Tetragonal Ca2MgInO from first principles

Ca2MgInO was modelled from Ca3InO (Pm-3m; itself a constructed crystal) by replacing 33.3% of the Ca by Mg in an ordered pattern.

Structure relaxed by r2SCAN in the program VASP. Also run on that structure: the hybrid HSE06 (VASP). Relaxed separately: PBEsol (VASP) and the machine-learned potential SevenNet-0.

Computing times, on virtual CPUs of a shared AMD EPYC server
Method | k-points | One run
r2SCAN (VASP) | 8×8×8 | 2.5 min on 1 CPU
PBEsol (VASP) | 8×8×8 | 68 s on 1 CPU
mBEEF (VASP) | 8×8×8 | 1.9 min on 2 CPUs
r2SCAN+D3(BJ) (VASP) | 8×8×8 | 2.9 min on 1 CPU
HSE06 (VASP) | 8×8×8 | 15 min on 16 CPUs
HSE12s (VASP) | 8×8×8 | 16 min on 16 CPUs
SevenNet-0 | n/a | under 1 s on 1 CPU
One run is the wall time to compute the 5-atom cell from scratch, at fixed geometry with those k-points, plus any analysis of its bands, orbitals and charges, which differs between methods. HSE06 (VASP) takes its exact exchange from every second k-point along each axis. HSE12s (VASP) takes its exact exchange from every second k-point along each axis.

r2SCAN: This metal's shear constants change too much with the k-mesh or smearing to give. HSE06 tends to make a metal's bands too wide and its moments too large, so a GGA is often nearer to measurement. The density of states is a broadened average over interpolated bands, and can be 20% or more from the value at the Fermi level itself.

The crystal is tetragonal (P4/mmm). Its primitive cell in extended XYZ format, in Å:
5
Lattice="4.2275 0 0 0 4.9607 0 0 0 4.9607" pbc="T T T"
O 2.114 2.48 2.48
Mg 0 2.48 2.48
Ca 2.114 0 2.48
Ca 2.114 2.48 0
In 0 0 0

Formation energy (eV/atom): r2SCAN gives −1.427, PBEsol gives −1.340, SevenNet-0 gives −1.309
Volume per atom (Å³): r2SCAN gives 20.81, PBEsol gives 20.35, SevenNet-0 gives 21.00
Bulk modulus (GPa): r2SCAN gives 58, PBEsol gives 57, SevenNet-0 gives 61
Density of states within 0.4 eV of E_F (states/eV per atom): r2SCAN gives 0.29, HSE06 gives 0.22, PBEsol gives 0.33

It has no band gap in r2SCAN, and the states at the Fermi level are mainly In p and Ca d. It has none in HSE06 or HSE12s either.

At 0 K, PBEsol finds no imaginary vibration at the zone centre, though SevenNet-0 finds it unstable, with imaginary vibration at the zone centre (down to 150i cm⁻¹).